Relaxed crystal structures

AgGaSe2 (I-42d), relaxed in r2SCAN+D4:
{"group": "I-42d", "cell": {"a": 5.992, "c": 10.936}, "sites": [["Ag", "4a", 0, 0, 0], ["Ga", "4b", 0, 0, 0.5], ["Se", "8d", 0.2817, 0.25, 0.125]]}

Ga3AsSe2 (P3m1), relaxed in r2SCAN+D4:
{"group": "P3m1", "cell": {"a": 3.853, "c": 11.206}, "sites": [["Se", "1b", "1/3", "2/3", 0.1], ["Ga", "1a", 0, 0, 0.2004], ["Ga", "1a", 0, 0, 0.4179], ["As", "1b", "1/3", "2/3", 0.5004], ["Ga", "1b", "1/3", "2/3", 0.713], ["Se", "1c", "2/3", "1/3", 0.8094]]}

CdGa2Se4 (I-4), relaxed in r2SCAN+D4:
{"group": "I-4", "cell": {"a": 5.775, "c": 10.759}, "sites": [["Cd", "2a", 0, 0, 0], ["Ga", "2b", 0, 0, 0.5], ["Ga", "2c", 0, 0.5, 0.25], ["Se", "8g", 0.274, 0.2611, 0.1385]]}

CdGa2Se4 (R-3m), relaxed in r2SCAN+D4:
{"group": "R-3m", "cell": {"a": 3.939, "c": 39.091}, "sites": [["Cd", "3a", 0, 0, 0], ["Ga", "6c", 0, 0, 0.2355], ["Se", "6c", 0, 0, 0.2946], ["Se", "6c", 0, 0, 0.1248]]}

Ga2GeSe4 (R-3m), relaxed in r2SCAN+D4:
{"group": "R-3m", "cell": {"a": 3.876, "c": 39.962}, "sites": [["Ge", "3a", 0, 0, 0], ["Ga", "6c", 0, 0, 0.2354], ["Se", "6c", 0, 0, 0.2936], ["Se", "6c", 0, 0, 0.1249]]}

ZnGaSe2 (P3m1), relaxed in r2SCAN+D4:
{"group": "P3m1", "cell": {"a": 3.9, "c": 14.54}, "sites": [["Ga", "1a", 0, 0, 0.0836], ["Ga", "1a", 0, 0, 0.916], ["Se", "1b", "1/3", "2/3", 0.1585], ["Se", "1b", "1/3", "2/3", 0.8411], ["Se", "1a", 0, 0, 0.3818], ["Zn", "1c", "2/3", "1/3", 0.4385], ["Zn", "1a", 0, 0, 0.5637], ["Se", "1c", "2/3", "1/3", 0.6204]]}

ZnGa5Se6 (P-3m1), relaxed in r2SCAN+D4:
{"group": "P-3m1", "cell": {"a": 3.814, "c": 46.686}, "sites": [["Ga", "2c", 0, 0, 0.026], ["Se", "2d", "1/3", "2/3", 0.0501], ["Se", "2c", 0, 0, 0.121], ["Ga", "2d", "1/3", "2/3", 0.1451], ["Ga", "2d", "1/3", "2/3", 0.197], ["Se", "2d", "2/3", "1/3", 0.2212], ["Se", "2d", "1/3", "2/3", 0.292], ["Ga", "2d", "2/3", "1/3", 0.3161], ["Ga", "2d", "2/3", "1/3", 0.3681], ["Se", "2c", 0, 0, 0.3922], ["Se", "2d", "2/3", "1/3", 0.462], ["Zn", "2d", "1/3", "2/3", 0.4812]]}

GaSe (P-3m1), relaxed in HSE06+D3:
{"group": "P-3m1", "cell": {"a": 3.745, "c": 7.782}, "sites": [["Ga", "2c", 0, 0, 0.1558], ["Se", "2d", "1/3", "2/3", 0.3032]]}
